Relaxed structures from a DFT study of interstitial F in In3AlAs4 (P-43m)

They can include metastable forms and reference structures, such as a clean host or a free molecule. Learned potentials proposed many of the starting structures, and made any amorphous part.

A periodic cell (Al12As48FIn36, charge +1), relaxed in r2SCAN+rVV10:
97
Lattice="5.9727 11.9455 5.9727 5.9727 5.9727 -11.9455 -5.9727 11.9455 -5.9727" pbc="T T T"
As 1.417 19.385 -16.452
In -0.004 14.94 -14.929
In 2.984 17.937 -14.919
As 1.435 16.491 -13.378
As 4.555 19.348 -13.36
In 2.993 8.966 -11.952
Al 0.067 12 -11.966
In 3.025 14.965 -11.951
Al -0.003 17.904 -11.953
Al 5.96 6.025 -11.887
Al 5.966 11.932 -11.948
In 2.997 20.911 -11.947
Al 5.986 23.894 -11.93
As 4.54 10.519 -10.512
As 1.476 13.409 -10.537
As 7.377 13.376 -10.521
As -1.446 16.478 -10.54
As 4.558 16.517 -10.499
As 1.425 19.348 -10.543
As 4.549 22.466 -10.514
As 7.4 25.33 -10.514
In 2.988 5.987 -8.952
In 0.048 8.98 -8.955
In 2.999 11.964 -8.96
In 8.946 11.972 -8.967
In -0.007 14.91 -9
In 2.972 17.94 -8.97
In -0.008 20.861 -8.964
In 5.985 20.904 -8.961
In 2.985 23.881 -8.955
In 5.968 8.99 -8.926
In -2.977 12.01 -8.95
In 5.973 14.939 -8.948
As 4.55 7.405 -7.392
As 1.455 10.538 -7.393
As 7.417 10.541 -7.391
As -1.408 13.396 -7.381
As 4.559 13.375 -7.391
As 1.435 16.453 -7.445
As 7.405 16.493 -7.396
As 4.547 19.341 -7.394
As 10.515 19.341 -7.4
As 1.42 22.433 -7.4
As 7.414 22.47 -7.413
As 4.548 25.315 -7.408
Al -0.231 17.735 -6.211
In 3.003 8.965 -5.965
Al 0.006 11.939 -5.968
Al 5.979 11.943 -5.957
In -3.014 14.921 -5.977
In 2.973 14.904 -5.976
In 8.962 14.933 -5.961
Al 5.986 17.923 -5.962
In 3.185 21.085 -6.015
In -2.981 8.979 -5.927
F 0.673 19.025 -5.398
As 1.387 7.43 -4.588
As 4.55 16.465 -4.565
As -1.421 10.54 -4.521
As 4.556 10.518 -4.526
As 1.433 13.361 -4.539
As 7.409 13.371 -4.541
As -1.46 16.47 -4.53
As 10.512 16.501 -4.537
As 7.407 19.358 -4.55
As 4.651 22.586 -4.492
As 1.921 19.83 -4.056
In 2.886 5.934 -3.084
In -2.975 5.987 -2.987
In 0.007 8.966 -2.974
In 3.001 11.944 -2.975
In -0.001 14.906 -2.996
In 5.985 14.914 -2.981
In 3.104 17.795 -2.869
In -0.051 21.074 -2.803
As 4.42 7.364 -1.548
As 1.406 4.532 -1.443
As -1.416 7.406 -1.425
As 1.444 10.521 -1.423
As 4.559 13.367 -1.416
As 1.412 16.465 -1.421
As 7.394 16.501 -1.442
As -1.419 19.339 -1.421
As 4.567 19.402 -1.409
As 1.479 22.572 -1.335
In 2.975 8.921 -0.011
Al 0.015 11.942 0.005
Al 5.984 11.929 0.009
In 2.996 14.914 0.015
In 8.952 14.923 -0.026
Al 5.969 17.918 -0.009
As 4.542 10.489 1.416
As 1.434 13.37 1.433
As 7.392 13.382 1.416
As 4.539 16.503 1.419
In 2.99 11.936 2.986
In 5.951 14.922 2.979

A periodic cell (Al6As24FIn18, charge +1), relaxed in HSE06:
49
Lattice="-5.9727 -5.9727 5.9727 -5.9727 5.9727 5.9727 -5.9727 0 -11.9455" pbc="T T T"
As -7.407 1.426 -7.427
In -8.784 -2.827 -6.067
Al -11.938 -0.002 -5.963
Al -5.931 0.056 -5.992
In -8.968 2.969 -5.974
F -11.282 -5.131 -5.11
As -4.535 1.476 -4.569
As -7.319 -1.352 -4.511
As -10.501 1.418 -4.542
As -10.012 -4.042 -4.056
In -5.936 -2.959 -2.962
In -14.926 -0.01 -2.985
In -8.934 0.036 -2.978
In -3.039 -0.014 -3.049
In -11.936 2.972 -3.018
In -11.993 -2.802 -2.804
As -4.53 -1.415 -1.417
As -13.354 1.418 -1.435
As -7.387 1.452 -1.429
As -10.529 4.541 -1.443
As -10.456 -1.326 -1.331
In -8.915 -2.954 0.038
Al -5.972 0.006 -0.004
In -8.967 2.979 -0.009
Al -11.93 0.061 0.073
As -13.372 -1.435 1.418
As -4.546 1.427 1.417
As -7.421 4.527 1.423
As -7.369 -1.412 1.458
As -10.493 1.461 1.477
In -11.93 -2.975 2.992
In -5.963 -3.007 2.985
In -8.947 -0.008 3.001
In -3.007 -0.001 2.956
In -5.998 2.951 2.955
In -14.767 -0.077 3.143
As -7.476 -4.552 4.462
As -4.546 -1.433 4.539
As -7.398 1.416 4.55
As -4.541 4.486 4.495
As -10.501 -1.432 4.551
As -13.297 1.472 4.618
Al -6.226 5.736 5.747
In -8.962 -3.009 5.971
Al -11.921 -0.03 6.012
In -9.013 2.919 5.953
As -7.396 -1.443 7.398
As -10.519 1.397 7.43
As -7.488 4.453 7.401

A periodic cell (Al6As24FIn18, net moment 1 μB), relaxed in HSE06:
49
Lattice="-5.9727 -5.9727 5.9727 -5.9727 5.9727 5.9727 -5.9727 0 -11.9455" pbc="T T T"
As -7.407 1.434 -7.447
In -8.83 -2.849 -6.015
Al -11.943 -0.002 -5.965
Al -5.909 0.09 -6.008
In -8.969 2.965 -5.985
F -11.309 -5.148 -5.15
As -7.294 -1.305 -4.56
As -10.504 1.414 -4.539
As -9.742 -3.805 -3.8
In -3.057 -0.026 -3.071
In -6.009 -2.952 -2.964
In -14.911 -0.031 -2.955
In -8.946 -0.01 -2.982
In -11.957 2.966 -3.014
In -11.956 -2.858 -2.873
As -10.533 4.539 -1.455
As -4.55 -1.426 -1.432
As -13.368 1.43 -1.411
As -7.399 1.438 -1.438
As -10.513 -1.31 -1.324
In -8.91 -2.939 -0.023
Al -5.965 0.011 -0.008
In -8.976 2.974 -0.021
Al -11.935 0.083 0.092
As -10.488 -4.467 1.386
As -13.381 -1.434 1.417
As -7.371 -1.412 1.441
As -4.529 1.417 1.413
As -7.42 4.508 1.422
As -10.505 1.485 1.5
In -5.994 2.931 2.949
In -11.944 -2.981 2.983
In -5.978 -3.013 2.982
In -8.959 -0.019 2.992
In -2.998 -0.028 2.961
In -14.805 -0.055 3.108
As -7.492 -4.577 4.435
As -4.556 -1.441 4.542
As -7.41 1.407 4.542
As -4.561 4.469 4.49
As -10.505 -1.446 4.554
As -13.276 1.422 4.644
Al -6.21 5.765 5.775
In -9.033 2.909 5.946
In -8.945 -3.02 5.955
Al -11.899 -0.036 6.039
As -7.396 -1.447 7.396
As -7.502 4.432 7.383
As -10.502 1.383 7.457

A periodic cell (Al6As24FIn18, charge -1), relaxed in HSE06:
49
Lattice="-5.9727 -5.9727 5.9727 -5.9727 5.9727 5.9727 -5.9727 0 -11.9455" pbc="T T T"
As -10.527 -1.416 -7.38
As -7.404 1.433 -7.416
In -8.934 -3.012 -5.963
In -8.985 2.934 -5.976
Al -6.01 0.01 -5.939
As -10.552 -4.506 -4.512
As -7.445 -1.394 -4.503
As -10.529 1.417 -4.519
As -4.532 1.431 -4.544
In -3 -0.004 -2.982
In -5.965 2.937 -2.961
In -11.934 3.035 -3.013
In -11.916 -2.916 -2.916
In -9.03 -0.034 -2.903
As -13.421 1.481 -1.558
As -16.486 -1.402 -1.4
As -4.572 -1.405 -1.42
As -7.413 1.421 -1.408
As -10.535 4.572 -1.411
As -10.671 -1.286 -1.272
In -9.028 -2.92 -0.028
Al -5.983 0.016 0.035
In -8.936 3.029 -0.014
Al -12.254 0.306 0.312
As -7.407 -1.44 1.441
As -1.446 -1.404 1.416
F -13.307 1.355 1.365
As -7.39 4.562 1.445
As -13.426 -1.561 1.481
As -10.389 1.484 1.482
As -4.548 1.451 1.456
In -5.968 -2.97 2.999
In -14.912 0.011 2.96
In -8.921 -0.004 3.015
In -2.999 -0.002 2.999
In -11.958 2.967 2.961
In -5.97 3.014 3.014
As -7.422 -4.525 4.531
As -10.538 -1.411 4.546
As -13.41 1.467 4.571
As -7.403 1.455 4.567
Al -5.993 -5.924 5.99
In -8.979 -2.978 5.97
Al -11.972 0.042 5.98
Al -5.99 0.011 5.991
In -8.98 3.017 5.965
As -7.412 -1.445 7.402
As -10.525 1.452 7.397
In -8.981 -0.007 8.919

A periodic cell (Al6As24FIn18, charge +1), relaxed in DD-RSH-CAM:
49
Lattice="-5.9727 -5.9727 5.9727 -5.9727 5.9727 5.9727 -5.9727 0 -11.9455" pbc="T T T"
As -7.409 1.423 -7.418
In -8.794 -2.83 -6.06
Al -11.94 0.004 -5.965
Al -5.934 0.06 -5.982
In -8.973 2.967 -5.97
F -11.261 -5.137 -5.121
As -4.535 1.468 -4.56
As -7.32 -1.35 -4.515
As -10.507 1.412 -4.539
As -10.05 -4.076 -4.075
In -5.938 -2.964 -2.966
In -8.936 0.031 -2.973
In -3.028 -0.021 -3.037
In -11.937 2.973 -3.011
In -12.004 -2.803 -2.806
As -4.536 -1.417 -1.414
As -13.361 1.416 -1.434
As -7.385 1.448 -1.423
As -10.538 4.542 -1.431
As -10.468 -1.326 -1.327
In -8.922 -2.959 0.038
Al -5.968 0.007 -0.004
In -8.963 2.98 -0.006
Al -11.934 0.065 0.068
As -13.368 -1.432 1.412
As -7.369 -1.409 1.448
As -4.541 1.421 1.414
As -7.411 4.533 1.421
As -10.495 1.454 1.472
In -11.933 -2.975 2.99
In -5.957 -3.001 2.978
In -8.946 -0.013 3.002
In -2.999 -0.007 2.958
In -5.987 2.953 2.953
In -14.775 -0.089 3.14
As -7.457 -4.551 4.469
As -4.552 -1.427 4.545
As -7.391 1.417 4.546
As -4.544 4.498 4.503
As -10.509 -1.427 4.554
As -13.304 1.467 4.613
Al -6.202 5.764 5.764
In -8.962 -3.008 5.965
Al -11.925 -0.023 6.005
In -9.001 2.926 5.953
As -7.394 -1.438 7.39
As -10.52 1.399 7.42
As -7.467 4.467 7.394
In -8.957 -0.01 8.954

A periodic cell (Al6As24FIn18, net moment 1 μB), relaxed in DD-RSH-CAM:
49
Lattice="-5.9727 -5.9727 5.9727 -5.9727 5.9727 5.9727 -5.9727 0 -11.9455" pbc="T T T"
As -7.409 1.427 -7.443
In -8.819 -2.845 -6.022
Al -11.941 -0.005 -5.964
Al -5.91 0.093 -6.01
In -8.972 2.965 -5.985
F -11.315 -5.156 -5.157
As -13.365 -1.443 -4.551
As -7.285 -1.305 -4.563
As -10.506 1.41 -4.544
As -9.759 -3.815 -3.816
In -3.059 -0.024 -3.067
In -6.007 -2.957 -2.964
In -14.913 -0.032 -2.955
In -8.947 -0.015 -2.988
In -11.955 2.965 -3.017
In -11.96 -2.854 -2.863
As -10.54 4.543 -1.454
As -4.557 -1.424 -1.425
As -13.362 1.424 -1.412
As -7.4 1.433 -1.438
As -10.513 -1.307 -1.321
In -8.907 -2.939 -0.024
Al -5.971 0.011 -0.011
In -8.981 2.976 -0.022
Al -11.935 0.083 0.09
As -10.489 -4.469 1.382
As -13.377 -1.432 1.409
As -7.366 -1.41 1.441
As -4.536 1.415 1.405
As -7.42 4.511 1.419
As -10.508 1.478 1.497
In -11.944 -2.98 2.982
In -5.973 -3.014 2.987
In -8.959 -0.02 2.995
In -3 -0.025 2.956
In -5.992 2.931 2.95
In -14.801 -0.057 3.11
As -7.487 -4.58 4.443
As -4.556 -1.437 4.544
As -7.402 1.4 4.549
As -4.566 4.477 4.498
As -10.513 -1.442 4.559
As -13.274 1.415 4.646
Al -6.196 5.781 5.791
In -9.03 2.909 5.947
In -8.944 -3.016 5.957
Al -11.903 -0.037 6.042
As -7.494 4.438 7.379
As -10.505 1.38 7.453

A periodic cell (Al6As24FIn18, charge -1), relaxed in DD-RSH-CAM:
49
Lattice="-5.9727 -5.9727 5.9727 -5.9727 5.9727 5.9727 -5.9727 0 -11.9455" pbc="T T T"
As -10.526 -1.416 -7.373
As -7.399 1.431 -7.416
In -8.93 -3.016 -5.96
Al -11.961 0.009 -5.954
In -8.985 2.932 -5.978
Al -6.01 0.01 -5.939
As -10.555 -4.507 -4.514
As -7.444 -1.389 -4.505
As -10.53 1.412 -4.52
As -4.532 1.429 -4.55
In -3.001 -0.006 -2.983
In -5.963 2.935 -2.961
In -11.93 3.037 -3.013
In -11.911 -2.911 -2.912
In -9.034 -0.039 -2.898
As -13.416 1.477 -1.557
As -16.489 -1.398 -1.395
As -4.58 -1.405 -1.421
As -7.411 1.417 -1.406
As -10.535 4.581 -1.411
As -10.684 -1.273 -1.259
In -9.032 -2.915 -0.033
Al -5.983 0.015 0.035
In -8.936 3.031 -0.018
Al -12.261 0.312 0.319
As -7.404 -1.44 1.437
As -1.443 -1.401 1.413
F -13.31 1.358 1.367
As -7.386 4.565 1.441
As -13.422 -1.561 1.477
As -4.551 1.448 1.454
As -10.389 1.48 1.477
In -5.967 -2.969 3.001
In -14.909 0.013 2.956
In -8.92 -0.006 3.015
In -2.999 -0.003 3
In -11.961 2.963 2.957
In -5.97 3.015 3.015
As -7.42 -4.528 4.533
As -10.541 -1.408 4.549
As -13.409 1.466 4.574
As -7.4 1.451 4.571
Al -5.993 -5.922 5.991
In -8.98 -2.979 5.97
Al -11.973 0.044 5.979
In -8.981 3.017 5.963
As -7.407 -1.445 7.399
As -10.527 1.449 7.394
In -8.981 -0.009 8.918
